Relaxed surfaces of Ca2FeTaO6 (P21/c)

Miller indices refer to the conventional cell with roughly a = 5.4 Å, b = 5.6 Å, c = 9.4 Å, beta = 124.9°. A slab's termination, or an adsorbate's site, needn't be the most stable one. Unless it was free, the lattice is the bulk crystal's, which may come from another functional.

A (10-1) slab with H added as an adsorbate (16 Ca, 8 Fe, 1 H, 48 O and 8 Ta atoms, net moment 1 μB), relaxed in r2SCAN+U with the first 24 atoms held:
81
Lattice="5.5661 0 0 0 15.4862 0 0 0 25.4043" pbc="T T F"
O 4.59 3.957 6.481
O 4.563 7.702 6.502
O 4.59 11.701 6.48
O 4.563 15.446 6.501
O 2.511 1.89 6.833
O 2.511 9.632 6.834
Ca 0.147 2.009 7.062
Ca 0.147 9.752 7.063
Ca 0.149 5.785 7.293
Ca 0.149 13.529 7.292
Ta 2.963 0.094 7.446
Fe 3.028 3.825 7.378
O 2.525 5.906 7.406
Ta 2.963 7.837 7.447
Fe 3.028 11.569 7.377
O 2.525 13.65 7.404
O 1.111 0.294 8.425
O 1.112 8.037 8.426
O 1.102 3.651 8.47
O 1.103 11.394 8.47
O 3.783 0.329 9.093
O 3.818 3.58 9.121
O 3.784 8.072 9.094
O 3.818 11.323 9.12
O 5.324 5.814 9.571
O 5.325 13.561 9.583
Fe 0.042 7.742 10.043
Fe 0.04 0.002 10.055
Ca 2.473 1.975 10.108
Ta 5.56 3.898 10.055
Ca 2.998 5.808 10.143
Ca 2.459 9.719 10.086
Ta 5.563 11.641 10.059
Ca 3.011 13.554 10.164
O 0.118 1.977 10.525
O 0.112 9.718 10.52
O 1.569 4.26 11.185
O 1.614 7.39 11.198
O 1.577 12.008 11.175
O 1.647 15.163 11.208
O 4.406 4.279 11.681
O 4.346 7.386 11.715
O 4.418 11.999 11.698
O 4.387 15.148 11.749
O 2.887 9.676 12.347
O 2.929 1.946 12.38
Ca 0.201 5.852 12.749
Ta 2.749 0.031 12.849
Ca 5.284 1.922 12.795
Fe 2.825 3.926 12.836
Ta 2.766 7.761 12.832
Ca 5.241 9.677 12.784
Fe 2.825 11.636 12.833
Ca 0.205 13.586 12.793
O 2.511 5.846 13.315
O 2.564 13.574 13.3
O 1.102 0.341 13.826
O 1.031 8.089 13.786
O 1.002 11.317 13.807
O 1.027 3.53 13.858
O 3.924 3.674 14.428
O 3.876 8.005 14.412
O 3.862 0.268 14.487
O 3.889 11.314 14.454
Ta 0.169 3.866 15.49
O 5.294 5.792 15.526
Fe 0.243 7.831 15.533
Ta 0.175 11.517 15.461
O 5.262 13.39 15.54
Ca 2.94 13.53 15.539
Fe 0.028 0.134 15.551
Ca 2.931 5.901 15.6
Ca 2.901 2.032 15.708
Ca 2.93 9.627 15.832
O 5.267 9.736 16.104
O 5.167 2.202 16.233
O 1.791 4.006 16.407
O 1.808 7.705 16.43
O 1.786 11.672 16.403
O 1.8 15.465 16.59
H 1.611 15.427 17.533

A (10-1) slab with H added as an adsorbate (16 Ca, 8 Fe, 1 H, 48 O and 8 Ta atoms, net moment 1 μB), relaxed in r2SCAN+U with the first 24 atoms held:
81
Lattice="5.5661 0 0 0 15.4862 0 0 0 25.4043" pbc="T T F"
O 4.59 3.957 6.481
O 4.563 7.702 6.502
O 4.59 11.701 6.48
O 4.563 15.446 6.501
O 2.511 1.89 6.833
O 2.511 9.632 6.834
Ca 0.147 2.009 7.062
Ca 0.147 9.752 7.063
Ca 0.149 5.785 7.293
Ca 0.149 13.529 7.292
Ta 2.963 0.094 7.446
Fe 3.028 3.825 7.378
O 2.525 5.906 7.406
Ta 2.963 7.837 7.447
Fe 3.028 11.569 7.377
O 2.525 13.65 7.404
O 1.111 0.294 8.425
O 1.112 8.037 8.426
O 1.102 3.651 8.47
O 1.103 11.394 8.47
O 3.783 0.329 9.093
O 3.818 3.58 9.121
O 3.784 8.072 9.094
O 3.818 11.323 9.12
O 5.326 5.814 9.587
O 5.328 13.559 9.582
Fe 0.043 7.749 10.041
Fe 0.053 0 10.061
Ca 2.48 1.957 10.122
Ta 5.558 3.887 10.054
Ca 2.462 9.729 10.088
Ta 5.558 11.643 10.054
Ca 3.001 5.804 10.153
Ca 3.013 13.563 10.158
O 0.122 1.978 10.526
O 0.117 9.718 10.515
O 1.565 4.264 11.196
O 1.606 7.368 11.212
O 1.563 12.027 11.183
O 1.655 15.138 11.206
O 4.398 4.272 11.697
O 4.336 7.399 11.72
O 4.4 11.999 11.687
O 4.377 15.143 11.721
O 2.863 9.675 12.339
O 2.929 1.955 12.377
Ca 0.235 5.87 12.671
Ca 0.258 13.586 12.678
Ca 5.269 1.941 12.805
Ta 2.767 7.779 12.84
Ca 5.225 9.731 12.774
Ta 2.782 0.027 12.882
Fe 2.811 3.906 12.852
Fe 2.814 11.661 12.877
O 2.529 5.841 13.348
O 2.564 13.593 13.375
O 1.098 0.406 13.759
O 1.017 8.119 13.776
O 0.97 11.372 13.81
O 0.97 3.6 13.862
O 3.854 8.025 14.436
O 3.908 11.21 14.404
O 3.944 0.303 14.457
O 3.91 3.556 14.496
Ta 0.077 3.999 15.465
O 5.263 5.851 15.467
Fe 0.204 7.911 15.503
Ta 0.124 11.512 15.477
Fe 0.156 15.273 15.472
Ca 2.85 5.921 15.629
O 5.097 13.317 15.721
Ca 2.804 13.666 15.747
Ca 2.789 1.87 15.814
Ca 2.9 9.646 15.861
O 5.236 9.743 16.154
O 1.668 3.959 16.428
O 1.755 7.707 16.423
O 1.755 11.658 16.385
O 1.705 0.016 16.473
O 4.86 2.594 16.706
H 5.434 2.296 17.417

A (10-1) slab with H added as an adsorbate (16 Ca, 8 Fe, 1 H, 48 O and 8 Ta atoms, net moment 1 μB), relaxed in r2SCAN+U with the first 24 atoms held:
81
Lattice="5.5661 0 0 0 15.4862 0 0 0 25.4043" pbc="T T F"
O 4.59 3.957 6.481
O 4.563 7.702 6.502
O 4.59 11.701 6.48
O 4.563 15.446 6.501
O 2.511 1.89 6.833
O 2.511 9.632 6.834
Ca 0.147 2.009 7.062
Ca 0.147 9.752 7.063
Ca 0.149 5.785 7.293
Ca 0.149 13.529 7.292
Ta 2.963 0.094 7.446
Fe 3.028 3.825 7.378
O 2.525 5.906 7.406
Ta 2.963 7.837 7.447
Fe 3.028 11.569 7.377
O 2.525 13.65 7.404
O 1.111 0.294 8.425
O 1.112 8.037 8.426
O 1.102 3.651 8.47
O 1.103 11.394 8.47
O 3.783 0.329 9.093
O 3.818 3.58 9.121
O 3.784 8.072 9.094
O 3.818 11.323 9.12
O 5.309 5.828 9.58
O 5.327 13.559 9.588
Fe 0.056 0.006 10.037
Fe 0.045 7.741 10.035
Ca 2.488 2.006 10.125
Ta 5.561 3.902 10.066
Ca 2.478 9.714 10.126
Ta 5.563 11.636 10.055
Ca 3.002 5.793 10.159
Ca 3.004 13.551 10.152
O 0.137 1.956 10.51
O 0.114 9.717 10.522
O 1.57 4.288 11.137
O 1.616 7.404 11.227
O 1.57 12.009 11.185
O 1.631 15.14 11.235
O 4.498 4.217 11.712
O 4.345 7.399 11.745
O 4.408 11.997 11.7
O 4.368 15.131 11.745
O 2.928 1.92 12.423
O 2.893 9.688 12.402
Ca 5.296 1.946 12.734
Ca 0.241 5.844 12.677
Ca 0.229 13.576 12.739
Ca 5.256 9.675 12.786
Ta 2.79 0.018 12.851
Fe 2.769 3.927 12.859
Ta 2.77 7.754 12.868
Fe 2.827 11.656 12.863
O 2.53 13.582 13.341
O 2.484 5.878 13.375
O 1.059 0.375 13.834
O 1.037 8.12 13.834
O 0.984 11.33 13.822
O 0.909 3.58 13.999
O 3.894 0.246 14.479
O 3.883 7.983 14.469
O 3.879 11.368 14.493
O 3.771 3.723 14.771
Fe 0.193 0.057 15.534
Ta 5.499 3.818 15.515
Ta 0.156 11.562 15.466
O 5.284 13.487 15.522
Ca 2.903 5.946 15.62
Fe 0.222 7.861 15.565
Ca 2.905 13.6 15.621
O 5.285 5.763 15.721
Ca 2.825 1.823 15.803
Ca 2.905 9.657 15.831
O 5.258 9.777 16.105
O 5.238 2.028 16.204
O 1.756 11.694 16.415
O 1.784 7.728 16.477
O 1.747 15.415 16.461
O 1.731 3.956 16.709
H 1.557 4.021 17.653

A (10-1) slab with H added as an adsorbate (16 Ca, 8 Fe, 1 H, 48 O and 8 Ta atoms, net moment 1 μB), relaxed in r2SCAN+U with the first 24 atoms held:
81
Lattice="5.5661 0 0 0 15.4862 0 0 0 25.4043" pbc="T T F"
O 4.59 3.957 6.481
O 4.563 7.702 6.502
O 4.59 11.701 6.48
O 4.563 15.446 6.501
O 2.511 1.89 6.833
O 2.511 9.632 6.834
Ca 0.147 2.009 7.062
Ca 0.147 9.752 7.063
Ca 0.149 5.785 7.293
Ca 0.149 13.529 7.292
Ta 2.963 0.094 7.446
Fe 3.028 3.825 7.378
O 2.525 5.906 7.406
Ta 2.963 7.837 7.447
Fe 3.028 11.569 7.377
O 2.525 13.65 7.404
O 1.111 0.294 8.425
O 1.112 8.037 8.426
O 1.102 3.651 8.47
O 1.103 11.394 8.47
O 3.783 0.329 9.093
O 3.818 3.58 9.121
O 3.784 8.072 9.094
O 3.818 11.323 9.12
O 5.325 5.817 9.576
O 5.323 13.555 9.582
Fe 0.049 7.743 10.044
Fe 0.034 0.002 10.051
Ca 2.465 1.971 10.098
Ta 5.561 3.896 10.059
Ca 3.001 5.808 10.138
Ca 2.47 9.722 10.106
Ta 5.564 11.64 10.053
Ca 3.006 13.562 10.167
O 0.115 1.981 10.53
O 0.115 9.715 10.521
O 1.57 4.275 11.184
O 1.632 7.399 11.206
O 1.58 11.996 11.175
O 1.617 15.15 11.199
O 4.407 4.281 11.688
O 4.361 7.393 11.724
O 4.422 11.995 11.702
O 4.362 15.144 11.72
O 2.905 1.949 12.363
O 2.903 9.682 12.381
Ca 0.22 5.846 12.747
Ta 2.741 0.036 12.848
Ca 5.269 1.89 12.806
Fe 2.835 3.918 12.836
Ta 2.785 7.758 12.84
Ca 5.263 9.689 12.786
Fe 2.831 11.653 12.839
Ca 0.207 13.607 12.757
O 2.534 5.844 13.326
O 2.549 13.576 13.284
O 1.083 0.334 13.835
O 1.02 3.549 13.828
O 1.043 8.089 13.786
O 1.009 11.333 13.822
O 3.849 0.266 14.427
O 3.893 8.001 14.431
O 3.921 3.629 14.45
O 3.9 11.388 14.483
Ta 0.184 3.831 15.467
O 5.312 5.758 15.51
Fe 0.249 7.832 15.523
Ta 0.191 11.553 15.475
Ca 2.978 13.555 15.529
Fe 0.09 0.102 15.613
Ca 2.938 5.886 15.608
O 5.313 13.464 15.582
Ca 2.926 1.958 15.734
Ca 2.936 9.644 15.821
O 5.288 9.765 16.084
O 5.258 2.083 16.153
O 1.796 3.968 16.399
O 1.81 7.706 16.426
O 1.799 11.689 16.413
O 1.943 15.431 16.651
H 1.763 15.346 17.59

A (10-1) slab (16 Ca, 8 Fe, 48 O and 8 Ta atoms), relaxed in r2SCAN+U with the first 24 atoms held:
80
Lattice="5.5661 0 0 0 15.4862 0 0 0 25.4043" pbc="T T F"
O 4.59 3.957 6.481
O 4.563 7.702 6.502
O 4.59 11.701 6.48
O 4.563 15.446 6.501
O 2.511 1.89 6.833
O 2.511 9.632 6.834
Ca 0.147 2.009 7.062
Ca 0.147 9.752 7.063
Ca 0.149 5.785 7.293
Ca 0.149 13.529 7.292
Ta 2.963 0.094 7.446
Fe 3.028 3.825 7.378
O 2.525 5.906 7.406
Ta 2.963 7.837 7.447
Fe 3.028 11.569 7.377
O 2.525 13.65 7.404
O 1.111 0.294 8.425
O 1.112 8.037 8.426
O 1.102 3.651 8.47
O 1.103 11.394 8.47
O 3.783 0.329 9.093
O 3.818 3.58 9.121
O 3.784 8.072 9.094
O 3.818 11.323 9.12
O 5.323 5.815 9.58
O 5.323 13.558 9.579
Fe 0.048 0 10.046
Fe 0.048 7.743 10.046
Ca 2.469 1.976 10.106
Ta 5.563 3.896 10.058
Ca 3.001 5.808 10.147
Ca 2.469 9.72 10.106
Ta 5.563 11.64 10.057
Ca 3.001 13.551 10.147
O 0.114 1.975 10.524
O 0.114 9.718 10.524
O 1.573 4.265 11.178
O 1.629 7.398 11.202
O 1.574 12.008 11.178
O 1.629 15.141 11.201
O 4.411 4.26 11.697
O 4.357 7.394 11.721
O 4.411 12.003 11.697
O 4.357 15.137 11.72
O 2.897 1.94 12.374
O 2.897 9.683 12.375
Ta 2.78 0.018 12.84
Ca 5.251 1.94 12.793
Ca 0.218 5.85 12.751
Ta 2.78 7.761 12.841
Ca 5.252 9.682 12.792
Ca 0.217 13.593 12.751
Fe 2.831 3.915 12.853
Fe 2.831 11.658 12.853
O 2.54 5.844 13.319
O 2.54 13.587 13.318
O 1.035 0.335 13.777
O 1.001 3.586 13.806
O 1.035 8.078 13.778
O 1 11.329 13.805
O 3.886 0.264 14.428
O 3.886 8.007 14.429
O 3.895 3.62 14.473
O 3.894 11.364 14.474
Fe 0.245 0.091 15.52
Ta 0.18 3.822 15.453
O 5.308 5.751 15.496
Fe 0.244 7.834 15.52
Ta 0.179 11.565 15.452
O 5.308 13.494 15.495
Ca 2.931 5.874 15.607
Ca 2.931 13.616 15.606
Ca 2.93 1.906 15.835
Ca 2.93 9.649 15.836
O 5.294 2.026 16.065
O 5.294 9.769 16.065
O 1.78 3.956 16.397
O 1.806 7.701 16.418
O 1.78 11.699 16.397
O 1.807 15.444 16.417
